Relaxed structures: I4/mmm In(101) on R-3m As(0001)

9 cells of In(101) on 7 of As(0001), with [010] along [41-50]; the film is strained by +0.4% and −0.2% in the plane and +0.0% along its normal. The learned potential PET-MAD placed the film on the substrate, for up to three pairs of terminations. DFT then relaxed up to 6 Å on each side of the interface, with the rest of the substrate held and the rest of the film rigid, and the same atoms of each slab alone.

The interface (As56In45), relaxed in r2SCAN+rVV10:
101
Lattice="-1.8827 9.7827 0 -7.5307 -6.5218 0 0 0 40.32" pbc="T T F"
As -7.526 -6.519 7.373
As -5.643 -3.258 7.373
As -7.526 0.003 7.373
As -3.76 0.003 7.373
As -5.643 3.264 7.373
As -1.878 3.264 7.373
As -3.76 6.525 7.373
As -7.527 -2.171 8.666
As -3.761 -2.171 8.666
As -5.644 1.09 8.666
As -1.879 1.09 8.666
As -7.527 4.351 8.666
As -3.761 4.351 8.666
As -1.879 7.612 8.666
As -7.53 -4.348 10.964
As -5.647 -1.087 10.964
As -1.882 -1.087 10.964
As -7.53 2.174 10.964
As -3.765 2.174 10.964
As -5.647 5.435 10.964
As -1.882 5.435 10.964
As -5.648 -3.261 12.244
As -7.531 0 12.244
As -3.765 0 12.244
As 0 0 12.244
As -5.648 3.261 12.244
As -1.883 3.261 12.244
As -3.765 6.522 12.244
As -7.531 -2.174 14.536
As -3.765 -2.174 14.536
As -5.648 1.087 14.536
As -1.883 1.087 14.536
As -7.531 4.348 14.536
As -3.765 4.348 14.536
As -1.883 7.609 14.536
As -7.537 -4.35 15.812
As -5.658 -1.091 15.816
As -1.888 -1.092 15.824
As -7.542 2.169 15.817
As -3.772 2.174 15.815
As -5.657 5.435 15.817
As -1.895 5.43 15.828
As -5.622 -3.272 18.112
As -7.529 -0.021 18.093
As -3.722 -0.022 18.09
As -9.398 3.242 18.11
As -5.635 3.271 18.097
As -1.863 3.268 18.104
As -3.734 6.512 18.068
As -5.634 1.075 19.326
As -7.523 -2.196 19.43
As -3.752 -2.19 19.396
As -1.865 1.068 19.407
As -7.516 4.347 19.433
As -3.753 4.338 19.391
As -1.872 7.596 19.404
In -7.514 -4.205 22.12
In -5.023 -1.996 22.239
In -2.463 0.04 22.25
In -8.637 2.407 22.234
In -6.127 4.602 22.223
In -3.637 6.696 22.241
In -8.147 -0.919 22.266
In -5.614 1.228 22.268
In -3.101 3.293 22.256
In -5.726 -4.223 24.907
In -3.244 -2.042 24.935
In -0.711 0.145 24.932
In -1.306 3.375 24.937
In -6.381 -0.96 24.98
In -3.848 1.216 24.977
In -6.988 2.312 24.976
In -4.454 4.481 24.951
In -1.995 6.661 24.968
In -6.976 -2.702 27.535
In -4.465 -0.528 27.535
In -7.603 0.559 27.535
In -1.955 1.646 27.535
In -5.093 2.733 27.535
In -8.231 3.82 27.535
In -2.583 4.907 27.535
In -5.72 5.994 27.535
In -3.21 8.168 27.535
In -7.618 -4.521 30.162
In -5.108 -2.346 30.162
In -8.245 -1.26 30.162
In -2.597 -0.173 30.162
In -5.735 0.914 30.162
In -8.873 2.001 30.162
In -3.225 3.088 30.162
In -6.363 4.175 30.162
In -3.853 6.349 30.162
In -5.754 -4.157 32.866
In -3.244 -1.983 32.866
In -6.382 -0.896 32.866
In -0.734 0.191 32.866
In -3.872 1.278 32.866
In -7.01 2.365 32.866
In -1.361 3.452 32.866
In -4.499 4.539 32.866
In -1.989 6.713 32.866

The strained slab of I4/mmm In(101) alone (In45), relaxed in r2SCAN+rVV10:
45
Lattice="-1.8827 9.7827 0 -7.5307 -6.5218 0 0 0 24" pbc="T T F"
In -7.489 -4.218 6.708
In -4.98 -2.048 6.707
In -8.113 -0.952 6.703
In -2.47 0.132 6.705
In -5.602 1.218 6.704
In -8.744 2.305 6.705
In -3.091 3.397 6.703
In -6.232 4.474 6.705
In -3.724 6.654 6.703
In -5.71 -4.138 9.395
In -3.201 -1.964 9.394
In -6.34 -0.876 9.394
In -0.692 0.211 9.394
In -3.829 1.297 9.394
In -6.966 2.385 9.393
In -1.319 3.473 9.394
In -4.454 4.558 9.393
In -1.945 6.734 9.392
In -6.931 -2.564 11.989
In -4.42 -0.391 11.989
In -7.558 0.696 11.989
In -1.91 1.783 11.989
In -5.048 2.87 11.989
In -8.186 3.957 11.989
In -2.538 5.044 11.989
In -5.675 6.131 11.989
In -3.165 8.305 11.989
In -7.573 -4.383 14.617
In -5.063 -2.209 14.617
In -8.2 -1.122 14.617
In -2.552 -0.035 14.617
In -5.69 1.052 14.617
In -8.828 2.139 14.617
In -3.18 3.226 14.617
In -6.318 4.313 14.617
In -3.808 6.487 14.617
In -5.709 -4.019 17.32
In -3.199 -1.845 17.32
In -6.337 -0.758 17.32
In -0.689 0.329 17.32
In -3.827 1.416 17.32
In -6.965 2.502 17.32
In -1.317 3.589 17.32
In -4.454 4.676 17.32
In -1.944 6.85 17.32
